Relaxed crystal structures

RbTiCdAs2 (P-4m2), relaxed in r2SCAN:
{"group": "P-4m2", "cell": {"a": 4.474, "c": 8.048}, "sites": [["Rb", "1a", 0, 0, 0], ["Ti", "1c", 0.5, 0.5, 0.5], ["Cd", "1d", 0, 0, 0.5], ["As", "2g", 0, 0.5, 0.3242]]}

RbTiCdAs2 (Cmme), relaxed in r2SCAN:
{"group": "Cmme", "cell": {"a": 6.218, "b": 14.474, "c": 6.176}, "sites": [["Rb", "4g", 0, 0.25, 0.2685], ["Ti", "4a", 0.25, 0, 0], ["Cd", "4b", 0.25, 0, 0.5], ["As", "8m", 0, 0.1025, 0.7759]]}

RbTiCdAs2 (Cmme), no spin, relaxed in r2SCAN:
{"group": "Cmme", "cell": {"a": 6.2, "b": 14.565, "c": 6.086}, "sites": [["Rb", "4g", 0, 0.25, 0.2697], ["Ti", "4a", 0.25, 0, 0], ["Cd", "4b", 0.25, 0, 0.5], ["As", "8m", 0, 0.1035, 0.7809]]}

RbTiCdAs2 (Pbcm), relaxed in r2SCAN:
{"group": "Pbcm", "cell": {"a": 11.748, "b": 6.538, "c": 6.453}, "sites": [["Ti", "4c", 0.1021, 0.25, 0], ["As", "4d", 0.0392, 0.5389, 0.25], ["Cd", "4c", 0.181, 0.75, 0], ["As", "4d", 0.273, 0.0465, 0.25], ["Rb", "4d", 0.4004, 0.4963, 0.25]]}

RbTiCdAs2 (Pbcm), relaxed in r2SCAN:
{"group": "Pbcm", "cell": {"a": 48.88, "b": 6.43, "c": 6.331}, "sites": [["Ti", "4c", 0.0177, 0.25, 0], ["As", "4d", 0.0186, 0.5812, 0.25], ["Ti", "4c", 0.0563, 0.75, 0], ["As", "4d", 0.0539, 0.0777, 0.25], ["Ti", "4c", 0.0893, 0.25, 0], ["As", "4d", 0.0915, 0.5728, 0.25], ["As", "4d", 0.1276, 0.072, 0.25], ["Ti", "4c", 0.1592, 0.25, 0], ["Cd", "4c", 0.146, 0.75, 0], ["As", "4d", 0.1864, 0.487, 0.25], ["Rb", "4d", 0.2154, 0.9708, 0.25], ["Rb", "4d", 0.2659, 0.4935, 0.25], ["As", "4d", 0.293, 0.9987, 0.25], ["Cd", "4c", 0.3268, 0.25, 0], ["Cd", "4c", 0.3267, 0.75, 0], ["As", "4d", 0.3604, 0.4998, 0.25], ["Rb", "4d", 0.3877, -0.0002, 0.25], ["Rb", "4d", 0.4392, 0.4999, 0.25], ["As", "4d", 0.4663, 0, 0.25], ["Cd", "4c", 0.5, 0.25, 0]]}

RbTiCdAs2 (Pnma), relaxed in r2SCAN:
{"group": "Pnma", "cell": {"a": 10.368, "b": 4.366, "c": 11.708}, "sites": [["Rb", "4c", 0.2395, 0.25, 0.3202], ["Cd", "4c", 0.0494, 0.25, 0.6172], ["Ti", "4c", 0.0932, 0.25, 0.0485], ["As", "4c", 0.4801, 0.25, 0.6473], ["As", "4c", 0.3356, 0.25, 0.0366]]}

RbTiCdAs2 (I-4m2), relaxed in r2SCAN:
{"group": "I-4m2", "cell": {"a": 4.321, "c": 14.618}, "sites": [["Rb", "2a", 0, 0, 0], ["Ti", "2c", 0, 0.5, 0.25], ["Cd", "2d", 0, 0.5, 0.75], ["As", "4e", 0, 0, 0.3533]]}

RbTiCdAs2 (Cmmm), relaxed in r2SCAN:
{"group": "Cmmm", "cell": {"a": 6.202, "b": 14.52, "c": 12.498}, "sites": [["Rb", "2a", 0, 0, 0], ["Rb", "2d", 0, 0, 0.5], ["Rb", "4l", 0, 0.5, 0.2598], ["Ti", "8m", 0.25, 0.25, 0.1208], ["Cd", "8m", 0.25, 0.25, 0.3777], ["As", "4i", 0, 0.342, 0], ["As", "8n", 0, 0.1515, 0.2308], ["As", "4j", 0, 0.3647, 0.5]]}

RbTiCdAs2 (Cccm), relaxed in r2SCAN:
{"group": "Cccm", "cell": {"a": 14.494, "b": 6.183, "c": 6.216}, "sites": [["Rb", "4f", 0.25, 0.75, 0], ["Ti", "4a", 0, 0, 0.25], ["Cd", "4b", 0, 0.5, 0.25], ["As", "8l", 0.1022, 0.2248, 0]]}

RbTiCdAs2 (Pmmn), relaxed in r2SCAN:
{"group": "Pmmn", "origin": 2, "cell": {"a": 4.335, "b": 14.678, "c": 8.631}, "sites": [["Rb", "2a", 0.25, 0.25, 0.883], ["Rb", "2a", 0.25, 0.25, 0.3926], ["Ti", "4e", 0.25, 0.0058, 0.1239], ["Cd", "4e", 0.25, -0.001, 0.6204], ["As", "4e", 0.25, 0.901, 0.8853], ["As", "4e", 0.25, 0.8937, 0.3476]]}

RbTiCdAs2 (Imma), relaxed in r2SCAN:
{"group": "Imma", "cell": {"a": 12.225, "b": 14.647, "c": 6.141}, "sites": [["Rb", "4e", 0, 0.25, 0.7283], ["Rb", "4c", 0.25, 0.25, 0.25], ["Ti", "8f", 0.1281, 0, 0], ["Cd", "8f", 0.1207, 0, 0.5], ["As", "8h", 0, 0.1036, 0.2145], ["As", "8g", 0.25, 0.8967, 0.25]]}

RbTiCdAs2 (P4222), relaxed in r2SCAN:
{"group": "P4_222", "cell": {"a": 6.198, "c": 14.487}, "sites": [["Rb", "4o", 0.2595, 0.2595, 0.75], ["Ti", "2a", 0, 0, 0], ["Ti", "2c", 0, 0.5, 0], ["Cd", "2b", 0.5, 0.5, 0], ["Cd", "2d", 0, 0.5, 0.5], ["As", "8p", 0.2243, 0.2496, 0.1025]]}

RbTiCdAs2 (Cmmm), no spin, relaxed in r2SCAN:
{"group": "Cmmm", "cell": {"a": 6.251, "b": 14.505, "c": 12.374}, "sites": [["Rb", "2a", 0, 0, 0], ["Rb", "2d", 0, 0, 0.5], ["Rb", "4l", 0, 0.5, 0.2581], ["Ti", "8m", 0.25, 0.25, 0.1169], ["Cd", "8m", 0.25, 0.25, 0.3768], ["As", "4i", 0, 0.3437, 0], ["As", "8n", 0, 0.1533, 0.2284], ["As", "4j", 0, 0.3647, 0.5]]}

RbTiCdAs2 (Ibca), relaxed in r2SCAN:
{"group": "Ibca", "cell": {"a": 6.164, "b": 12.222, "c": 43.685}, "sites": [["Rb", "8d", 0.25, 0.1191, 0], ["Rb", "16f", 0.2399, 0.1216, 0.332], ["Ti", "8c", 0.4998, 0, 0.25], ["Ti", "8e", 0, 0.25, 0.0843], ["Ti", "8e", 0, 0.25, 0.25], ["Cd", "8e", 0, 0.25, 0.4155], ["Cd", "16f", -0.0009, 0.0043, 0.4157], ["As", "16f", 0.2248, 0.136, 0.5484], ["As", "16f", 0.2234, 0.1356, 0.1203], ["As", "16f", 0.2498, 0.125, 0.2197]]}

RbTi2As2 (I4/mmm), relaxed in r2SCAN:
{"group": "I4/mmm", "cell": {"a": 4.279, "c": 14.392}, "sites": [["Rb", "2a", 0, 0, 0], ["Ti", "4d", 0, 0.5, 0.25], ["As", "4e", 0, 0, 0.3445]]}
